Relaxed structures: amorphous Si0.7Tb0.3O1.13N0.48 on GaN

The learned potential PET-MAD made the insulator by melting and quenching. DFT then relaxed each cell, the stacks only partly.

A cell of the glass alone (N21O48Si30Tb13), relaxed in r2SCAN:
112
Lattice="11.2136 -0.6347 -0.0814 -0.6347 11.7108 -0.2593 -0.0814 -0.2593 11.5706" pbc="T T T"
N 0.238 8.887 -0.142
N 9.383 3.2 0.094
N 0.811 2.301 0.218
O 5.475 6.859 0.187
O 9.451 0.551 0.378
Tb 7.121 2.638 0.438
O 8.514 9.695 0.508
Tb 9.311 7.557 0.583
Si 1.302 0.685 0.651
N 1.791 6.876 0.805
Si 6.677 5.943 0.856
N 2.98 4.135 1.042
N 6 4.415 1.229
Si 9.073 11.041 1.196
Si 1.022 8.424 1.26
O 2.675 0.448 1.612
O 0.156 0.07 1.699
Si 2.494 5.604 1.792
Si 4.503 4.11 1.994
N 7.436 7.012 1.969
O 1.967 9.582 2.006
O 7.443 1.684 2.237
O -0.149 8.053 2.35
Si 2.281 11.091 2.62
N 3.985 5.662 2.66
N 9.226 -0.551 3.026
O 4.493 2.862 2.994
O 1.388 5.429 3.066
O 3.738 11.262 3.172
O 0.907 2.722 3.284
Si 7.014 7.805 3.359
O 6.504 9.389 3.392
Si 7.651 1.756 3.778
Si 7.377 10.708 3.812
Tb 11.064 0.392 3.968
Si 1.164 4.082 4.037
Si 4.29 6.47 4.071
O 1.905 -0.183 4.167
O 9.217 2.03 4.171
O 5.835 7.004 4.242
O 3.21 7.66 4.192
O 7.038 0.311 4.347
O 8.307 7.907 4.347
Tb 0.863 7.513 4.351
Tb 4.868 1.415 4.6
O 6.745 2.786 4.624
O -0.214 4.596 4.8
O 2.322 3.938 5.178
O 8.06 10.571 5.283
Si 9.949 2.869 5.371
O 1.598 9.421 5.405
O 4.24 5.597 5.512
O 10.264 6.737 5.505
O -0.566 11.043 5.45
Si 1.093 10.952 5.544
Tb 6.697 4.647 5.784
Si 8.821 7.439 5.796
Tb 3.759 9.044 5.83
O 10.906 1.679 5.937
O 1.567 6.217 6.085
O 4.12 11.117 6.066
O 9.005 3.894 6.168
Si 2.78 5.118 6.245
Si 9.259 10.3 6.327
O 7.731 6.451 6.476
N 4.421 2.023 6.814
N 9.084 8.722 6.902
N 2.282 0.185 7.084
Tb 10.696 5.195 7.062
Si 3.999 0.482 7.292
O 3.211 8.069 7.596
N 10.085 -0.295 7.775
O 8.395 1.922 7.81
N 6.55 4.296 7.905
N 3.065 4.758 7.867
Tb 0.652 1.721 7.969
O 0.515 4.053 8.033
O 9.672 6.605 8.357
Si 9.639 8.227 8.452
Si 8.944 0.576 8.607
Si 7.584 3.128 8.581
Tb 4.539 3.197 8.639
Si 1.692 4.874 8.838
O -0.15 9.534 8.823
O 4.706 0.212 8.927
Tb 7.506 6.192 8.861
Si 2.551 7.697 8.991
N 7.595 -0.275 9.176
O 8.829 4.105 9.23
N 1.225 6.586 9.174
O 6.108 7.784 9.521
Si 6.244 0.647 9.615
O 10.097 1.261 9.675
N 6.545 2.308 9.669
O 8.605 8.403 9.68
O 2.215 9.156 9.741
O 3.626 7.003 9.986
O 3.003 2.39 10.206
Si 0.675 9.666 10.218
Tb 6.97 9.741 10.396
N 1.422 4.505 10.494
Si 4.935 7.639 10.639
N 1 11.251 10.616
Tb 3.33 10.942 10.799
Si 9.147 4.393 10.863
Si 0.895 6.101 10.887
O 10.458 5.405 11.054
O 4.773 9.205 11.097
O 5.924 0.268 11.193
N 7.873 5.48 11.233
Si 10.229 1.581 11.301
Si 2.06 3.14 11.302

A cell of the glass alone (N21O48Si30Tb13), relaxed in r2SCAN:
112
Lattice="11.3401 -0.0449 -0.0892 -0.0449 11.5907 0.0241 -0.0892 0.0241 11.7995" pbc="T T T"
O 9.186 0.132 0.077
Si 0.313 8.435 0.136
O 11.256 9.96 0.058
N 1.981 8.058 0.346
Si 9.05 7.418 0.356
N 0.565 3.863 0.595
O 2.585 1.966 0.679
Si 7.664 4.881 0.799
N 10.609 7.481 1.016
N 6.543 11.358 1.125
O 0.113 1.386 1.202
O 9.035 4.088 1.164
Si 4.951 3.473 1.343
N 7.918 6.541 1.375
Si 1.261 2.534 1.482
O 6.276 4.383 1.495
O 3.638 4.326 1.719
Tb 10.507 11.066 1.749
Tb 10.866 5.372 1.839
Si 2.404 7.684 1.992
O 5.067 2.138 2.235
Si 6.168 0.932 2.373
O 1.632 6.163 2.393
N 3.872 6.836 2.43
O 5.043 9.037 2.438
Si 6.281 10.147 2.398
O 7.584 9.12 2.469
O 7.577 1.695 2.741
Si 3.086 5.38 2.845
Si 7.759 7.493 2.841
O 2.224 8.993 2.901
O 1.545 2.795 3.053
Si 4.886 7.667 3.426
N 5.548 11.336 3.423
O 9.14 7.273 3.644
N 10.246 1.237 3.724
O 10.266 10.088 3.672
N 6.46 7.152 3.882
Si 8.59 1.589 4.001
O 10.592 5.144 4.078
Tb 3.603 10.204 4.11
O 3.243 4.781 4.29
Si 9.959 11.347 4.587
Si 10.198 6.609 4.676
Tb 3.031 2.695 4.886
O 8.507 2.894 4.946
N 8.377 0.158 4.976
O 0.124 7.59 5.002
N 4.478 8.213 5.072
O 6.633 9.656 5.08
Tb 10.818 3.183 5.199
Si 6.2 8.107 5.315
O 2.92 0.291 5.422
Si 7.15 10.961 5.907
O 10.81 11.018 5.961
O 1.4 2.872 6.143
O 9.453 6.57 6.14
O 1.957 9.612 6.381
O 6.277 0.526 6.487
O 6.268 3.864 6.522
Tb 11.245 8.812 6.555
O 6.91 7.661 6.689
Tb 7.596 2.222 6.828
Si 2.423 11.151 6.831
O 3.873 2.99 7.142
O 7.897 10.143 7.136
N 10.339 4.237 7.292
Si 10.948 0.186 7.419
N 10.106 1.603 7.437
Si 9.84 5.795 7.524
O 1.276 0.461 7.553
Si 5.127 3.921 7.618
Tb 3.728 8.497 7.615
Si 7.24 8.815 7.838
O 11.09 6.884 8.019
N 3.542 10.761 7.998
O 4.576 5.333 8.196
Tb 2.051 2.555 8.265
Si 10.1 2.999 8.426
O 5.738 9.044 8.439
O 10.672 10.49 8.384
O 8.522 5.779 8.469
O 8.456 2.96 8.964
O 5.87 3.219 9.024
O 8.283 8.492 8.992
N 2.233 7.745 9.271
Si 0.689 7.07 9.49
Si 3.526 11.158 9.611
N 11.11 2.992 9.789
N 3.284 1.157 9.936
Si 7.862 6.033 9.909
O 6.473 6.826 9.941
Si 7.163 3.095 10.057
O 11.169 8.146 10.246
Tb 9.418 10.011 10.171
N 2.474 3.75 10.275
Tb 4.717 5.331 10.312
O 0.576 5.666 10.271
O 7.227 10.862 10.319
Tb 6.075 8.897 10.648
N 3.777 9.825 10.578
Si 0.858 4.111 10.723
N 7.279 4.646 10.845
Si 2.991 8.308 10.774
O 9.094 6.459 10.861
Si 3.193 2.403 11.061
O 4.259 7.329 11.097
N 7.375 1.944 11.213
Si 7.45 0.308 11.533
O 4.653 3.129 11.561
Tb 9.793 2.421 11.698
O 8.261 8.804 11.691

A cell of the glass alone (N21O48Si30Tb13), relaxed in r2SCAN:
112
Lattice="11.3696 -0.0098 -0.2797 -0.0098 11.4634 0.1581 -0.2797 0.1581 11.2794" pbc="T T T"
O 9.651 2.155 -0.056
Tb 10.234 4.368 -0.038
Si 1.991 2.686 0.107
O 3.485 8.689 0.081
Si 5.163 11.399 0.072
Si 6.924 5.929 0.623
Si 11.112 7.17 0.925
N 0.925 8.295 0.948
Tb 7.822 2.13 1.085
N 5.341 5.102 1.092
Tb 5.256 8.502 1.126
O 10.129 10.507 1.285
Si 8.508 10.576 1.405
O 4.82 10.816 1.58
O 2.062 2.473 1.706
O 7.859 9.04 1.664
O 0.277 5.736 1.844
O 1.411 11.413 1.788
O 9.093 3.897 1.949
O 2.853 5.22 1.901
N 7.767 6.339 2.123
O 10.183 7.796 2.164
N 7.954 0.272 2.294
Si 4.353 5.523 2.434
Si 1.883 1.13 2.63
Si 8.567 7.848 2.594
Tb 0.496 9.712 2.659
Si 8.314 4.909 2.918
Si 1.55 5.526 2.892
O 4.514 7.119 2.902
O 3.238 9.286 2.982
Si 4.117 10.712 3.079
N 3.275 0.594 3.44
O 7.09 3.972 3.514
O 4.588 4.746 3.836
N 0.689 1.378 3.852
N 1.161 4.251 3.925
N 1.999 6.819 3.89
Si 3.317 7.881 3.922
O 9.255 5.453 4.115
O 5.227 2.273 4.203
Si 0.259 2.917 4.152
N 8.598 8.356 4.192
N 5.303 10.755 4.272
Si 5.739 3.76 4.405
Tb 7.628 11.091 4.659
Si 4.67 0.818 4.762
O 10.316 3.144 4.78
O 0.443 9.63 4.853
Si 9.836 4.606 5.38
Tb 10.838 7.882 5.504
N 3.788 8.404 5.472
O 6.82 6.596 5.628
Si 7.798 7.937 5.619
Tb 1.371 11.378 5.786
O 6.11 0.638 5.898
Tb 1.912 5.171 5.94
O 11.092 5.442 5.923
O 5.972 4.16 5.967
N 3.607 0.596 6.098
O 8.666 0.949 6.145
O 7.038 9.285 6.084
N 8.567 4.508 6.511
Si 7.033 5.277 6.549
O 1.451 7.263 6.53
Tb 5.119 10.089 6.635
O 8.94 7.507 6.701
O 2.459 3.027 6.836
Si 2.789 8.09 6.754
O -0.131 0.385 7
Si 9.899 1.08 7.219
Si 3.39 1.729 7.329
O 2.203 9.518 7.458
Tb 6.999 1.305 7.748
N 10.283 2.708 7.714
O 10.955 8.845 7.658
Si 9.174 3.903 8.008
O 3.55 7.261 7.962
O 6.73 5.615 8.14
O 2.207 0.962 8.272
N 4.715 2.055 8.321
O 1.863 5.239 8.315
O 9.223 0.472 8.595
Si 1.014 9.152 8.611
O 6.463 10.785 8.566
Tb 1.003 3.18 8.666
O 7.715 3.355 8.77
Tb 9.459 7.507 8.874
O 9.698 5.097 8.961
Si 2.507 6.525 9.045
Si 6.894 4.637 9.454
N 1.435 7.762 9.558
O 7.988 8.874 9.597
Si 1.992 0.305 9.779
Si 4.66 2.485 9.93
O 5.323 4.153 9.865
Si 7.112 10.155 9.918
N 1.164 10.248 9.95
O 3.409 6.045 10.317
O 3.485 0.182 10.398
N 1.082 1.545 10.47
Tb 10.301 0.513 10.555
N 3.303 3.279 10.769
O 0.698 4.019 10.894
N 7.534 5.029 10.924
O 5.701 10.188 10.855
N 5.656 1.586 10.988
Si 4.126 4.782 10.979
O 9.936 6.844 10.979
Si 1.677 8.784 10.965
O 7.974 11.091 11.026
O 6.123 7.394 11.175

A cell of the glass alone (N21O48Si30Tb13), relaxed in r2SCAN:
112
Lattice="11.3829 -0.1384 -0.0231 -0.1384 11.8673 -0.0093 -0.0231 -0.0093 11.4351" pbc="T T T"
Si 4.95 1.253 0.063
O 4.392 5.306 0.093
N 4.498 8.965 0.226
Si 7.918 1.056 0.354
Si 9.92 6.834 0.429
O 7.92 11.174 0.415
N 3.904 11.619 0.488
O 1.47 1.08 0.581
O 2.539 7.048 0.712
N 11.245 7.849 0.739
O 6.339 1.133 1.022
O 3.843 2.113 1.013
Si 2.881 0.756 1.211
O 10.438 3.366 1.163
Si 3.649 8.044 1.341
Tb 1.566 3.47 1.479
N 9.138 1.08 1.605
Si 4.917 5.425 1.626
O 10.314 10.569 1.638
O 7.125 7.736 1.712
O 6.532 5.115 1.814
Si 8.861 11.239 1.851
N 9.273 5.958 1.983
Si 10.209 2.128 2.33
N 4.662 6.99 2.258
O 3.872 4.41 2.39
Si 10.289 4.599 2.393
Si 7.633 6.25 2.358
O 2.834 8.985 2.536
Tb 0.391 9.135 2.537
O 0.443 5.007 2.644
Tb 5.634 11.33 2.716
O 2.726 0.526 2.813
N 0.237 1.669 2.932
Si 5.978 7.846 2.953
N 7.868 10.977 3.157
N 9.609 3.369 3.483
N 5.353 9.259 3.531
Si 1.654 1.414 3.723
O 2.382 2.924 3.736
N 6.983 6.783 3.922
Si 3.458 4.143 3.959
O 0.844 7.476 3.971
Si 3.729 9.165 3.957
O 2.673 5.466 4.457
O 10.408 9.38 4.534
O 3.435 10.657 4.531
Si 7.798 11.647 4.699
N 6.309 0.354 4.784
O 8.736 1.288 4.876
N 4.757 3.77 4.913
Si 2.055 6.89 4.889
Si 9.711 2.621 5.019
O 3.252 8.002 4.952
N 1.703 0.61 5.229
Tb 6.712 2.715 5.44
Si 6.796 6.748 5.627
Tb 10.625 7.227 5.59
O 11.084 2.169 5.722
Si 2.864 11.514 5.809
Si 9.866 10.073 5.914
N 8.19 10.559 5.997
O 8.921 3.555 6.108
O 7.968 5.797 6.196
O 5.367 6.16 6.17
O 4.195 0.783 6.29
Si 0.415 0.947 6.285
O 1.293 6.779 6.314
O 6.911 8.204 6.296
O 10.669 11.426 6.333
Si 5.741 0.155 6.38
Si 4.703 4.605 6.38
O 10.096 8.859 6.973
Si 7.111 9.636 7.09
O 6.612 1.29 7.165
O 5.91 3.878 7.218
Si 8.978 4.922 7.207
N 5.579 10.514 7.157
N 2.706 10.706 7.233
O 3.439 4.88 7.308
N 10.24 5.978 7.466
O 1.043 1.302 7.732
Si 4.034 9.922 7.9
O 4.171 8.369 7.992
Tb 1.132 5.805 8.319
O 8.429 4.192 8.539
Tb 4.8 6.476 8.529
Tb 3.443 0.852 8.645
O 7.683 9.281 8.572
O 0.23 3.762 8.688
Tb 6.753 2.602 8.943
Tb 9.652 7.879 8.938
Si 0.804 2.3 9.051
O 0.507 7.639 9.528
O 3.935 10.565 9.488
O 2.929 6.301 9.605
O 2.262 2.251 9.671
O 6.425 6.876 9.758
N 5.097 1.58 9.92
O 11.031 1.502 9.954
O 10.699 9.61 10.088
Tb 9.844 3.548 10.209
N 8.169 2.056 10.549
Tb 6.785 8.597 10.758
Si 0.502 8.742 10.756
O 10.13 5.595 10.858
Si 3.42 10.147 11.042
Si 2.831 5.814 11.113
O 8.777 7.747 11.104
Tb 11.139 11.476 11.118
O 1.707 4.701 11.237
N 1.713 9.914 11.205

A cell of the glass alone (N21O48Si30Tb13), relaxed in r2SCAN:
112
Lattice="11.2409 -0.1427 0.0004 -0.1427 11.7977 -0.0966 0.0004 -0.0966 11.2933" pbc="T T T"
Tb 10.708 1.293 0.031
O 6.045 0.22 0.159
Tb 3.856 0.343 0.193
O 8.641 0.344 0.219
N 3.134 3.774 0.307
O 9.928 4.726 0.51
Tb 3.698 5.947 0.582
Tb 2.284 9.079 0.59
O 5.909 7.194 0.813
N 10.893 8.834 0.793
O 4.59 9.793 0.874
N 1.537 1.674 1.077
O 1.999 7.002 1.293
O 2.233 11.073 1.608
O 9.634 2.293 1.719
Si 2.792 2.75 1.661
Si 9.364 3.869 1.85
O 7.754 4.047 2.028
N 4.055 1.659 2.092
Tb 0.011 6.698 2.054
Si 10.235 9.674 2.12
Si 1.34 0.422 2.224
O 8.604 9.926 2.186
Tb 8.123 0.492 2.45
N 10.886 11.271 2.408
Si 5.895 7.001 2.452
Si 4.874 9.845 2.462
O 4.511 6.13 2.591
N 2.404 3.738 3.035
O 10.213 4.67 2.981
N 5.635 11.268 3.064
N 7.249 6.373 3.216
N 5.742 8.548 3.24
O 3.465 9.358 3.235
Si 5.026 1.077 3.285
N 10.504 8.475 3.316
Si 7.188 4.698 3.442
O 6.471 1.806 3.547
N 1.055 1.284 3.788
Tb 8.185 8.374 3.878
Si 1.397 2.912 4.041
O 5.71 4.23 3.983
Si 10.869 0.181 4.144
O 9.376 0.849 4.257
O 0.463 6.54 4.298
Tb 3.799 5.19 4.49
Si 4.377 8.666 4.473
O 8.116 4.044 4.63
O 4.213 0.828 4.787
Si 11.03 7.795 4.763
O 7.573 10.236 4.756
Si 6.154 10.976 4.798
O 3.927 7.308 5.119
Tb 10.108 4.886 5.296
N 0.885 3.702 5.399
N 4.814 10.078 5.422
O 2.179 10.781 5.364
N 10.749 11.026 5.43
O 9.575 7.336 5.459
Tb 6.516 2.794 5.594
Si 3.647 11.329 5.659
O 6.691 0.471 5.823
O 0.624 8.758 5.877
Si 0.799 10.38 6.133
Tb 8.689 11.608 6.264
O 4.798 4.432 6.451
O 2.761 2.299 6.825
Si 1.293 3.025 6.882
O 8.265 5.52 6.903
O 3.787 -0.021 7.335
O 11.046 5.936 7.341
O 8.266 9.596 7.26
O 0.191 1.979 7.374
N 8.884 2.883 7.374
Tb 9.294 7.249 7.69
O 5.256 1.978 7.848
Si 3.689 1.49 7.855
N 0.951 10.611 7.853
O 1.427 4.118 8.049
Si 8.229 4.322 7.991
Si 5.086 4.914 7.955
O 3.225 8.817 8.026
O 4.892 6.555 8.082
Si 10.061 2.009 8.289
Si 0.912 5.595 8.402
O 2.256 6.451 8.39
N 9.792 0.302 8.501
N 6.575 4.091 8.464
Si 3.542 7.342 8.626
Si 10.753 10.903 8.753
Si 8.198 9.51 8.862
Si 2.096 9.719 8.885
Si 6.218 2.521 9.087
O 4.005 4.406 9.12
N 9.861 9.386 9.227
O 9.005 5.051 9.287
O 7.559 8.06 9.261
O 3.174 1.789 9.407
O 7.328 1.415 9.452
O 7.177 10.529 9.648
N 10.395 2.775 9.789
O 0.254 5.518 9.904
N 1.185 8.706 9.893
O 3.026 10.528 9.962
Si 3.777 3.181 10.175
Si 10.212 4.381 10.194
O 3.892 7.529 10.24
O 5.304 2.62 10.424
O 0.046 11.12 10.365
Si 11.02 9.225 10.503
Si 7.354 0.188 10.56
Tb 5.835 8.586 10.586

A cell of the glass alone (N21O48Si30Tb13), relaxed in r2SCAN:
112
Lattice="11.5809 0.2076 0.2267 0.2076 11.489 -0.1107 0.2267 -0.1107 11.5881" pbc="T T T"
O 6.042 6.054 0.218
Si 3.599 11.403 0.312
N 8.726 0.634 0.377
Si 5.258 2.148 0.542
N 1.02 8.886 0.615
O 3.776 1.45 0.831
Si 10.287 0.549 0.903
N 5.013 3.777 0.912
O 6.9 10.499 0.931
O 0.321 5.457 1.242
Si 3.444 4.438 1.3
O 7.36 7.956 1.382
O 9.882 9.208 1.365
Si 7.423 0.379 1.507
O 6.346 1.561 1.626
Si 5.978 5.038 1.566
Si 11.418 9.622 1.843
O 3.006 10.924 1.77
Si 8.748 8.324 2.095
N 11.165 11.46 2.184
O 4.482 5.621 2.286
Tb 2.475 8.784 2.318
N 2.515 3.591 2.451
O 9.384 6.932 2.523
N 7.229 5.028 2.618
Tb 1.631 1.291 2.745
O 8.125 0.195 2.94
O 4.598 8.141 3.096
N 0.44 9.243 3.198
Tb 0.612 4.952 3.318
Si 8.548 5.776 3.336
O 2.423 6.711 3.328
O 8.146 9.128 3.381
Si 4.018 6.657 3.549
O 0.135 2.756 3.754
Si 3.263 3.335 3.982
O 4.85 3.339 4.028
O 9.824 5.018 4.007
Si 11.308 10.892 3.961
Si 8.303 10.65 4.072
O 2.917 1.793 4.483
Tb 6.304 8.318 4.495
N 0.462 0.347 4.618
O 7.826 6.503 4.692
O 7.14 2.481 4.792
N 9.845 10.615 4.809
O 2.522 4.454 4.91
N 4.867 6.358 4.986
N 6.906 10.67 5.02
Tb 6.397 4.56 5.116
Si 11.251 2.055 5.262
Tb 5.179 1.5 5.47
O 9.656 1.97 5.54
O 0.397 5.384 5.827
O 10.169 8.069 5.89
O 4.023 11.013 5.905
Tb 9.817 6.006 6.025
Si 8.144 2.336 6.068
Si 9.974 9.612 6.244
Si 1.93 5.163 6.301
O 4.704 8.54 6.31
O 0.401 2.238 6.438
O 2.665 6.636 6.491
Si 4.27 6.909 6.499
Tb 1.889 0.525 6.658
O 5.053 3.514 6.695
Si 7.369 10.983 6.674
N 8.131 3.925 6.752
N 7.221 1.178 6.993
Si 4.609 10.025 7.022
N 8.553 9.871 7.117
O 11.24 10.07 7.262
O 3.508 1.772 7.482
N 2.255 4.19 7.629
O 6.081 10.391 7.577
Si 3.764 3.378 7.753
O 8.58 6.336 7.94
O 4.995 6.463 7.85
Si 8.457 4.69 8.222
O 3.67 10.027 8.331
Tb 0.429 3.041 8.529
O 10.1 4.472 8.576
Tb 8.017 8.358 8.648
O 0.966 0.77 8.772
Tb 6.517 2.522 8.858
Si 10.984 9.756 8.866
O 10.219 8.337 9.084
O 4.462 3.77 9.178
O 7.379 4.458 9.371
O 8.505 1.724 9.52
O 10.122 10.984 9.493
N 0.81 9.589 9.586
Tb 10.504 6.24 9.908
Si 1.222 11.253 9.942
Tb 4.584 5.868 9.96
Si 3.712 9.739 9.964
O 7.644 10.679 10.003
Si 8.652 0.324 10.193
N 3.236 8.15 10.274
O 0.476 4.372 10.352
O 0.916 6.782 10.505
N 6.67 8.302 10.504
Si 1.585 8.323 10.62
N 2.721 11.052 10.636
O 5.943 1.607 10.691
O 8.747 6.626 10.957
Si 6.584 9.911 11.038
N 4.966 10.345 11.017
O 11.621 0.78 11.399
Si 1.301 5.329 11.417
Si 7.352 7.16 11.517
N 2.977 5.129 11.587
